Relaxed structures from a DFT study of these cases:
- bulk polar (Pca21) Hf0.5Zr0.5O2; ordered alloy, stress-free
- bulk hcp Ru; stress-free
- a shorted capacitor of polar (Pca21) Hf0.5Zr0.5O2 (111) between Ru(0001) electrodes; 8 cation planes thick, ordered alloy, hcp Ru strained to fit the film, abrupt single-domain model

They can include metastable forms, forms that only their symmetry keeps from distorting, and reference structures, such as a clean host or a free molecule. Many lattices were held, and may come from another functional. Learned potentials proposed many of the starting structures, and made any amorphous part.

A periodic stack of film and electrode (16 Hf, 64 O, 42 Ru and 16 Zr atoms), relaxed in r2SCAN+rVV10 with its third lattice vector free:
138
Lattice="-3.4862 6.227 0 -7.2698 0 0 -1.8565 -0.5903 36.7582" pbc="T T T"
Hf -8.925 3.226 0.137
O -3.494 2 0.468
O -6.911 2.942 0.942
O -9.009 5.388 0.9
O -0.619 0.401 1.686
O -4.566 3.769 1.903
O -3.299 0.003 2.047
O -9.106 3.207 2.238
Hf -3.531 2.047 2.723
O -5.449 1.174 2.752
Zr -7.257 2.1 2.866
Zr -8.646 5.282 2.967
Hf -5.142 5.351 3.056
O -6.914 4.117 3.48
O -1.735 1.217 3.785
O -3.196 5.114 3.856
O -4.077 2.541 4.61
O -8.048 5.853 4.935
O -6.804 2.126 5.046
O -5.325 5.333 5.188
O -8.938 3.305 5.657
Hf -6.99 4.151 5.708
Zr -3.478 4.222 5.811
Zr -1.382 1.173 5.894
Hf -5.136 1.258 5.999
O -6.918 0.009 6.423
O -5.2 3.34 6.738
O -3.192 1.023 6.809
O -7.555 4.646 7.585
O -8.056 1.747 7.873
O -3.016 4.245 7.99
O -5.326 1.228 8.128
Hf -6.992 0.047 8.649
O -5.155 5.422 8.609
Zr -3.479 0.119 8.762
Zr -4.866 3.297 8.851
Hf -8.622 3.375 8.953
O -3.139 2.13 9.379
O -8.691 5.465 9.69
O -6.677 3.131 9.762
O -7.559 0.539 10.531
O -4.273 3.866 10.826
O -3.018 0.135 10.938
O -8.813 3.348 11.08
O -5.154 1.314 11.559
Hf -3.21 2.163 11.599
Zr -6.966 2.234 11.708
Zr -8.355 5.414 11.804
Hf -4.84 5.494 11.905
O -6.624 4.249 12.329
O -8.696 1.354 12.635
O -10.166 5.256 12.714
O -3.781 2.658 13.484
O -7.752 5.993 13.774
O -6.504 2.25 13.881
O -5.032 5.465 14.036
O -8.644 3.441 14.474
Hf -6.702 4.279 14.55
Zr -8.357 1.314 14.744
Zr -10.459 4.347 14.664
Hf -4.842 1.39 14.851
O -6.622 0.137 15.276
O -4.924 3.469 15.597
O -2.894 1.158 15.672
O -7.294 4.788 16.428
O -7.724 1.927 16.673
O -9.99 4.337 16.828
O -5.021 1.364 16.993
O -4.862 5.545 17.426
Hf -6.704 0.171 17.466
Zr -3.202 0.221 17.596
Zr -4.558 3.414 17.708
Hf -8.313 3.492 17.833
O -2.789 2.241 18.265
O -8.455 5.588 18.546
O -6.367 3.363 18.644
O -7.389 0.826 19.233
O -3.85 4.053 19.634
O -2.783 0.205 19.746
O -8.486 3.521 20.022
O -4.818 1.55 20.273
Hf -2.919 2.287 20.439
Zr -6.693 2.289 20.582
Zr -8.015 5.55 20.64
Hf -4.566 5.618 20.66
O -6.206 4.378 21.231
O -6.43 -0.292 21.326
O -8.51 1.406 21.376
Ru -5.628 4.653 23.292
Ru -4.085 0.335 23.4
Ru -8.73 1.237 23.397
Ru -3.521 2.939 23.37
Ru -8.153 3.84 23.424
Ru -10.1 5.625 23.354
Ru -6.064 2.077 23.454
Ru -8.259 -0.33 25.375
Ru -3.027 1.481 25.446
Ru -5.039 3.248 25.45
Ru -9.709 4.122 25.426
Ru -7.078 5.03 25.424
Ru -5.621 0.558 25.453
Ru -7.652 2.351 25.453
Ru -4.07 0.281 27.536
Ru -8.73 1.157 27.525
Ru -6.106 2.06 27.541
Ru -3.494 2.957 27.541
Ru -8.151 3.847 27.533
Ru -5.525 4.74 27.521
Ru -10.2 5.612 27.523
Ru -8.254 -0.33 29.671
Ru -5.615 0.565 29.66
Ru -3.025 1.459 29.673
Ru -7.67 2.343 29.653
Ru -5.043 3.248 29.68
Ru -9.706 4.117 29.671
Ru -7.066 5.022 29.686
Ru -6.111 2.062 31.746
Ru -4.081 0.267 31.804
Ru -8.737 1.173 31.753
Ru -10.782 2.932 31.803
Ru -8.121 3.828 31.775
Ru -5.526 4.731 31.834
Ru -10.162 5.625 31.75
Ru -7.63 2.349 33.745
Ru -8.144 -0.226 33.796
Ru -5.613 0.549 33.774
Ru -3.003 1.398 33.817
Ru -9.67 4.1 33.754
Ru -5.092 3.229 33.864
Ru -7.149 4.984 33.896
O -9.645 3.854 35.719
O -7.481 0.473 35.913
O -2.911 1.029 35.864
O -5.12 3.592 35.971
O -7.295 4.745 36.268
Zr -7.027 2.588 36.632
Hf -5.366 5.594 36.594
Zr -9.175 5.614 36.663
